Relaxed point defects in Ba2Cu2S3 (C2/m)

Each is one defect in a periodic cell, named by the atoms that it adds and removes. Nearby atoms may have rearranged, and its site needn't be the most stable one. Unless it was free, the lattice is the bulk crystal's, which may come from another functional.

One interstitial Zn atom (Ba16Cu16S24Zn, charge +2), loosely relaxed in r2SCAN+rVV10:
57
Lattice="1.047 8.24 -6.2899 1.047 -8.24 -6.2899 -13.7196 0 0.0044" pbc="T T T"
S -11.597 0.08 -12.423
Ba -3.067 -0.087 -11.289
Cu 0.23 0.015 -11.144
Cu -6.249 1.916 -10.957
S -0.634 -2.063 -10.925
S -7.319 -0.081 -10.875
S -0.714 2.053 -10.918
S -3.012 -0.195 -8.177
S -10.29 2.002 -8.144
Zn -5.149 4.01 -8.146
S -3.082 -4.168 -8.024
S -10.017 -2.103 -8.004
S -2.917 4.281 -8.038
Cu -11.264 4.076 -7.901
Cu -3.991 -6.19 -7.778
Ba -0.614 -6.15 -7.764
Ba -7.529 -4.107 -7.806
Cu -4.015 -2.162 -7.782
Ba -0.61 -2.145 -7.793
Cu -11.031 -0.091 -7.805
Ba -7.701 0.012 -7.786
Cu -4.416 1.339 -7.807
Ba -0.723 2.023 -7.797
Cu -10.912 -4.137 -7.67
Ba -8.249 4.173 -7.601
S -5.91 2.282 -6.588
S -5.845 5.972 -6.634
S -5.855 -6.242 -6.472
S -5.845 -1.98 -6.44
S 1.003 -0.02 -6.263
S -12.633 -4.147 -6.156
S 0.983 4.087 -6.217
Cu -7.496 6.125 -4.958
Ba -10.79 -6.186 -4.894
Ba -4.149 -4.128 -4.93
Ba -10.92 -2.013 -4.915
Cu -0.83 -0.024 -4.897
Cu -7.598 2.032 -4.911
Cu -0.84 4.102 -4.885
Cu -0.816 -4.142 -4.845
Ba -4.126 0.019 -4.845
Ba -11.006 2.038 -4.83
Ba -4.074 4.131 -4.793
Ba -10.991 6.161 -4.818
Cu -7.35 -2.059 -4.686
S -1.734 -2.074 -4.659
S -8.394 -0.029 -4.595
S -1.728 2.037 -4.628
S -8.441 4.092 -4.556
S -7.473 -4.189 -3.823
S -11.435 -2.022 -1.876
S -4.028 0.07 -1.757
S -11.028 2.083 -1.723
Ba -1.528 -1.967 -1.538
Cu -4.932 -1.913 -1.539
Ba -8.694 -0.055 -1.502
Cu -12.06 0.094 -1.462

One interstitial Zn atom (Ba16Cu16S24Zn), loosely relaxed in r2SCAN+rVV10:
57
Lattice="1.047 8.24 -6.2899 1.047 -8.24 -6.2899 -13.7196 0 0.0044" pbc="T T T"
Ba -2.993 0.004 -11.16
Cu 0.346 0 -11.211
Ba -10.07 -1.94 -10.962
S -0.549 2.046 -10.958
S -0.5 -2.069 -10.916
S -7.527 -0.001 -10.927
Zn -11.654 4.12 -8.753
S -3.172 -4.118 -8.103
S -3.158 0.014 -8.06
S -3.188 4.122 -8.102
Ba -7.227 4.129 -7.96
Ba -7.453 -4.114 -7.903
S -9.865 -2.044 -7.906
S -9.835 2.099 -7.948
Cu -4.05 -6.185 -7.78
Ba -0.715 -6.178 -7.791
Cu -4.05 -2.051 -7.78
Ba -0.716 -2.058 -7.792
Ba -7.432 0 -7.806
Ba -0.666 2.088 -7.839
Cu -4.055 6.184 -7.751
Ba -0.667 6.156 -7.84
Cu -10.796 -4.118 -7.688
Cu -10.751 0.043 -7.661
Cu -4.053 2.06 -7.75
Cu -10.17 4.126 -6.803
S 1.026 -4.117 -6.452
S 1.055 -0.005 -6.422
S -5.795 -6.149 -6.284
S -5.795 -2.087 -6.284
S -12.528 4.122 -6.313
S -5.803 2.072 -6.231
S -5.803 6.172 -6.23
Cu -7.676 -6.191 -4.967
Cu -7.675 -2.046 -4.966
Cu -7.749 2.073 -5
Cu -7.749 6.17 -4.998
Ba -3.929 -4.113 -4.923
Ba -4.04 -0.011 -4.868
Cu -0.701 0.005 -4.922
Ba -3.978 4.127 -4.896
Cu -0.627 4.121 -4.899
Ba -11.036 -6.151 -4.833
Ba -11.035 -2.087 -4.832
S -8.744 4.122 -4.84
S -8.566 -4.118 -4.743
S -1.594 -2.042 -4.668
Ba -11.116 1.944 -4.675
S -8.573 0.004 -4.637
S -1.55 2.073 -4.626
Cu -0.315 -4.119 -4.447
S -4.206 -0.011 -1.771
S -10.884 -2.095 -1.659
S -10.91 2.049 -1.619
Ba -8.479 -0.007 -1.514
Cu -11.797 -0.039 -1.369
S 0.007 0.008 -0.131

One interstitial Zn atom (Ba16Cu16S24Zn, charge +1, atomic moments summing to 0.6 μB), loosely relaxed in r2SCAN+rVV10:
57
Lattice="1.047 8.24 -6.2899 1.047 -8.24 -6.2899 -13.7196 0 0.0044" pbc="T T T"
S -11.622 0.017 -12.561
Ba -3.042 0.045 -11.1
Cu 0.299 0.013 -11.146
Cu -6.322 1.809 -11.055
S -0.618 -2.039 -10.902
S -7.526 -0.06 -10.902
S -0.546 2.082 -10.855
Zn -5.289 3.187 -9.434
S -3.413 4.136 -8.26
S -3.073 -4.131 -8.102
S -9.963 -2.039 -7.971
S -3.052 -0.061 -7.971
S -10.035 2.083 -8.019
Cu -3.994 -6.183 -7.812
Ba -0.635 -6.183 -7.774
Cu -3.995 -2.089 -7.792
Ba -0.61 -2.069 -7.788
Ba -7.538 0.045 -7.775
Cu -4.255 1.808 -7.815
Ba -0.732 2.062 -7.753
Cu -10.984 4.135 -7.77
Cu -4.129 6.24 -7.774
Cu -10.849 -4.098 -7.716
Ba -7.544 -4.081 -7.708
Cu -10.879 0.013 -7.725
Ba -0.684 6.209 -7.748
Ba -7.773 4.185 -7.497
S -5.775 -6.145 -6.365
S -12.628 -4.128 -6.282
S -5.784 -2.02 -6.344
S 1.043 0.017 -6.312
S 1.001 4.112 -6.302
S -5.852 2.096 -6.219
S -5.843 6.219 -6.24
Ba -3.855 -4.056 -5.084
Cu -0.734 0.039 -4.868
Cu -0.78 4.143 -4.872
Ba -4.084 4.157 -4.878
Ba -10.895 -6.178 -4.833
Cu -0.641 -4.107 -4.812
Ba -10.943 -2.032 -4.837
Cu -7.497 -2.001 -4.811
Ba -4.074 0 -4.818
Ba -10.991 2.057 -4.81
Cu -7.632 2.057 -4.773
Ba -11.016 6.172 -4.795
Cu -7.63 6.152 -4.788
S -1.552 -2.038 -4.557
S -8.512 -0.004 -4.583
S -1.668 2.084 -4.606
S -8.554 4.11 -4.481
S -8.212 -4.105 -4.322
S -11.122 -2.036 -1.738
S -4.16 -0.004 -1.711
S -11.006 2.083 -1.69
Ba -8.6 0 -1.475
Cu -11.944 0.039 -1.431
